Relaxed structures: Fm-3m ScAs(100) on I4/mmm Ca4P2O(001)

5 cells of ScAs(100) on 4 of Ca4P2O(001), with [031] along [010]; the film is strained by +3.7% and +3.7% in the plane and −1.3% along its normal. The learned potential PET-MAD placed the film on the substrate, for up to three pairs of terminations. DFT then relaxed up to 6 Å on each side of the interface, with the rest of the substrate held and the rest of the film rigid, and the same atoms of each slab alone.

The interface (25 As, 48 Ca, 12 O, 24 P and 25 Sc atoms), relaxed in r2SCAN+rVV10:
134
Lattice="8.9659 0 0 0 8.9659 0 0 0 48" pbc="T T F"
Ca 0.003 0.005 7.247
Ca 4.485 0.005 7.247
Ca 0.003 4.488 7.247
Ca 4.485 4.488 7.247
P 2.236 2.239 7.696
P 6.719 2.239 7.696
P 2.236 6.722 7.696
P 6.719 6.722 7.696
O -0.001 4.481 9.716
O 4.482 4.481 9.716
O -0.001 8.964 9.716
O 4.482 8.964 9.716
Ca 4.48 2.241 9.76
Ca 8.963 2.241 9.76
Ca 2.239 4.482 9.757
Ca 6.722 4.482 9.757
Ca 4.48 6.724 9.76
Ca 8.963 6.724 9.76
Ca 2.239 8.965 9.757
Ca 6.722 8.965 9.757
P 2.241 2.241 11.817
P 6.724 2.241 11.817
P 2.241 6.724 11.817
P 6.724 6.724 11.817
Ca 0 0 12.376
Ca 4.483 0 12.376
Ca 0 4.483 12.376
Ca 4.483 4.483 12.376
Ca 2.241 2.241 14.68
Ca 6.724 2.241 14.68
Ca 2.241 6.724 14.68
Ca 6.724 6.724 14.68
P 0 0 15.239
P 4.483 0 15.239
P 0 4.483 15.239
P 4.483 4.483 15.239
Ca 2.241 0 17.28
Ca 6.724 0 17.28
Ca 0 2.241 17.28
O 2.241 2.241 17.28
Ca 4.483 2.241 17.28
O 6.724 2.241 17.28
Ca 2.241 4.483 17.28
Ca 6.724 4.483 17.28
Ca 0 6.724 17.28
O 2.241 6.724 17.28
Ca 4.483 6.724 17.28
O 6.724 6.724 17.28
P 0 0 19.321
P 4.483 0 19.321
P 0 4.483 19.321
P 4.483 4.483 19.321
Ca 2.241 2.241 19.88
Ca 6.724 2.241 19.88
Ca 2.241 6.724 19.88
Ca 6.724 6.724 19.88
Ca 0 0 22.184
Ca 4.483 0 22.184
Ca 0 4.483 22.184
Ca 4.483 4.483 22.184
P 2.241 2.241 22.743
P 6.724 2.241 22.743
P 2.241 6.724 22.743
P 6.724 6.724 22.743
O 0.001 0.013 24.72
Ca 6.726 0.093 24.745
Ca 4.394 2.226 24.747
O 4.487 4.467 24.724
Ca 8.895 6.753 24.722
O 4.485 8.946 24.654
Ca 6.716 4.401 24.819
Ca 2.256 4.538 24.785
Ca 4.577 6.706 24.755
Ca 2.241 8.874 24.756
Ca 0.069 2.246 24.862
O 0.005 4.509 24.92
P 6.815 6.921 26.843
P 2.207 1.984 26.868
P 6.498 2.263 26.863
P 2.465 6.632 26.85
Ca 4.49 8.936 27.152
Ca 0.03 4.78 27.328
Ca 8.94 0.001 27.359
Ca 4.456 4.397 27.365
Sc 2.053 1.259 29.808
Sc 5.85 2.351 29.793
As 6.314 5.003 29.845
Sc 3.149 6.423 29.826
As 0.613 7.006 29.847
Sc 6.95 7.535 29.818
As 8.35 1.649 29.887
As 2.682 3.776 29.871
As 4.494 8.87 29.923
Sc 8.964 4.331 30.334
As 1.841 0.82 32.564
Sc 8.117 1.593 32.627
As 5.426 2.541 32.564
Sc 2.774 3.521 32.623
Sc 6.21 5.218 32.615
As 3.553 6.207 32.568
Sc 0.85 7.122 32.616
As 7.139 7.91 32.572
Sc 4.487 8.857 32.621
As 0.004 4.362 32.779
Sc 1.799 0.781 35.325
As 8.076 1.678 35.325
Sc 5.386 2.575 35.325
As 2.696 3.471 35.325
Sc 0.006 4.368 35.325
As 6.282 5.264 35.325
Sc 3.593 6.161 35.325
As 0.903 7.058 35.325
Sc 7.179 7.954 35.325
As 4.489 8.851 35.325
As 1.799 0.782 38.006
Sc 8.08 1.682 38.035
As 5.385 2.576 38.006
Sc 2.7 3.475 38.035
As 0.006 4.369 38.006
Sc 6.287 5.268 38.035
As 3.592 6.162 38.006
Sc 0.907 7.061 38.035
As 7.178 7.955 38.006
Sc 4.494 8.854 38.035
Sc 1.801 0.789 40.61
Sc 5.388 2.582 40.61
Sc 0.008 4.375 40.61
Sc 3.594 6.168 40.61
Sc 7.181 7.961 40.61
As 8.079 1.682 40.782
As 2.7 3.475 40.782
As 6.286 5.268 40.782
As 0.907 7.061 40.782
As 4.493 8.854 40.782

The strained slab of Fm-3m ScAs(100) alone (25 As and 25 Sc atoms), relaxed in r2SCAN+rVV10:
50
Lattice="8.9659 0 0 0 8.9659 0 0 0 24" pbc="T T F"
As 8.077 1.678 6.542
As 2.697 3.471 6.542
As 6.284 5.265 6.542
As 0.904 7.058 6.542
As 4.491 8.851 6.542
Sc 1.799 0.785 6.714
Sc 5.385 2.578 6.714
Sc 0.006 4.371 6.714
Sc 3.592 6.164 6.714
Sc 7.178 7.957 6.714
As 1.797 0.779 9.319
Sc 8.074 1.676 9.289
As 5.384 2.573 9.319
Sc 2.695 3.469 9.289
As 0.004 4.366 9.319
Sc 6.281 5.262 9.289
As 3.59 6.159 9.319
Sc 0.902 7.056 9.289
As 7.177 7.952 9.319
Sc 4.488 8.849 9.289
Sc 1.798 0.778 12
As 8.075 1.675 12
Sc 5.385 2.571 12
As 2.695 3.468 12
Sc 0.005 4.365 12
As 6.281 5.261 12
Sc 3.592 6.158 12
As 0.902 7.054 12
Sc 7.178 7.951 12
As 4.488 8.848 12
As 1.798 0.779 14.682
Sc 8.079 1.679 14.711
As 5.384 2.572 14.682
Sc 2.699 3.472 14.711
As 0.004 4.366 14.682
Sc 6.286 5.265 14.711
As 3.591 6.159 14.682
Sc 0.906 7.058 14.711
As 7.177 7.952 14.682
Sc 4.492 8.851 14.711
Sc 1.8 0.786 17.285
Sc 5.386 2.579 17.285
Sc 0.007 4.372 17.285
Sc 3.593 6.165 17.285
Sc 7.18 7.958 17.285
As 8.078 1.679 17.458
As 2.699 3.472 17.458
As 6.285 5.265 17.458
As 0.906 7.058 17.458
As 4.492 8.851 17.458
